Relaxed surfaces of RuTeSe (Pbca)

Miller indices refer to the conventional cell with roughly a = 6.2 Å, b = 6.3 Å, c = 12.4 Å. A slab's termination, or an adsorbate's site, needn't be the most stable one. Unless it was free, the lattice is the bulk crystal's, which may come from another functional.

A (001) slab (8 Ru, 8 Se and 8 Te atoms), relaxed in r2SCAN:
24
Lattice="6.2194 0 0 0 6.3126 0 0 0 25.1592" pbc="T T F"
Te 3.894 0.234 7.281
Te 5.435 3.39 7.281
Ru 6.198 1.111 8.126
Ru 3.131 4.267 8.126
Se 2.285 1.939 8.599
Se 0.824 5.096 8.599
Se 5.391 1.196 10.311
Se 3.938 4.352 10.311
Ru 3.152 2.126 11.004
Ru 6.177 5.282 11.004
Te 0.77 2.867 11.727
Te 2.339 6.023 11.727
Te 3.88 2.867 13.432
Te 5.449 6.023 13.432
Ru 0.042 2.126 14.156
Ru 3.068 5.282 14.156
Se 2.281 1.196 14.848
Se 0.828 4.352 14.848
Se 5.395 1.939 16.56
Se 3.934 5.096 16.56
Ru 3.088 1.111 17.033
Ru 0.021 4.267 17.033
Te 0.785 0.234 17.878
Te 2.325 3.39 17.878

A (010) slab (16 Ru, 16 Se and 16 Te atoms), relaxed in r2SCAN:
48
Lattice="6.2194 0 0 0 12.4502 0 0 0 26.3678" pbc="T T F"
Te 5.42 8.573 7.201
Te 2.31 10.102 7.201
Se 0.837 0.785 8.137
Se 3.946 5.44 8.137
Ru 3.127 7.75 8.104
Ru 0.018 10.926 8.104
Se 0.799 7.044 8.747
Se 3.909 11.631 8.747
Ru 2.995 1.476 9.087
Ru 6.105 4.749 9.087
Te 5.429 2.266 9.664
Te 2.32 3.959 9.664
Te 3.858 8.494 10.368
Te 0.749 10.182 10.368
Ru 0.007 7.733 11.099
Ru 3.117 10.942 11.099
Se 2.29 0.814 11.238
Se 5.4 5.411 11.238
Se 2.297 7.031 11.984
Se 5.406 11.644 11.984
Ru 0.034 1.553 12.111
Ru 3.144 4.672 12.111
Te 3.876 2.258 12.867
Te 0.766 3.967 12.867
Te 5.453 8.483 13.5
Te 2.344 10.192 13.5
Ru 3.076 7.778 14.257
Ru 6.186 10.898 14.257
Se 0.813 0.806 14.384
Se 3.923 5.419 14.384
Se 0.819 7.039 15.13
Se 3.929 11.637 15.13
Ru 3.103 1.508 15.268
Ru 6.212 4.717 15.268
Te 5.471 2.269 16
Te 2.361 3.957 16
Te 3.9 8.491 16.703
Te 0.79 10.185 16.703
Ru 0.114 7.701 17.28
Ru 3.224 10.974 17.28
Se 2.31 0.819 17.621
Se 5.42 5.406 17.621
Se 2.273 7.011 18.231
Se 5.383 11.665 18.231
Ru 6.202 1.525 18.264
Ru 3.092 4.7 18.264
Te 3.909 2.348 19.167
Te 0.799 3.877 19.167

A (100) slab (16 Ru, 16 Se and 16 Te atoms), relaxed in r2SCAN:
48
Lattice="6.3126 0 0 0 12.4502 0 0 0 25.3466" pbc="T T F"
Te 3.455 3.95 7.215
Te 6.014 10.175 7.215
Se 1.996 0.735 7.282
Se 1.16 6.96 7.282
Ru 4.168 1.593 8.093
Ru 5.301 7.818 8.093
Ru 1.12 4.712 8.186
Ru 2.036 10.937 8.186
Te 0.318 2.265 8.712
Te 2.839 8.49 8.712
Se 5.095 5.418 8.797
Se 4.374 11.644 8.797
Se 1.958 5.41 10.306
Se 1.198 11.636 10.306
Te 3.483 2.269 10.378
Te 5.986 8.494 10.378
Ru 1.085 1.539 11.137
Ru 4.235 4.678 11.087
Ru 2.071 7.764 11.137
Ru 5.234 10.903 11.087
Se 5.122 0.817 11.928
Te 0.322 3.964 11.876
Se 4.346 7.042 11.928
Te 2.834 10.189 11.876
Se 1.966 0.817 13.418
Se 1.19 7.042 13.418
Te 3.478 3.964 13.471
Te 5.991 10.189 13.471
Ru 4.242 1.539 14.209
Ru 5.227 7.764 14.209
Ru 1.079 4.678 14.259
Ru 2.077 10.903 14.259
Te 0.327 2.269 14.969
Se 5.115 5.41 15.04
Te 2.83 8.494 14.969
Se 4.354 11.636 15.04
Te 3.474 2.265 16.635
Se 1.939 5.418 16.55
Te 5.995 8.49 16.635
Se 1.217 11.644 16.55
Ru 4.276 4.712 17.161
Ru 5.193 10.937 17.161
Ru 1.012 1.593 17.254
Ru 2.144 7.818 17.254
Se 5.152 0.735 18.064
Te 0.298 3.95 18.132
Se 4.317 6.96 18.064
Te 2.858 10.175 18.132
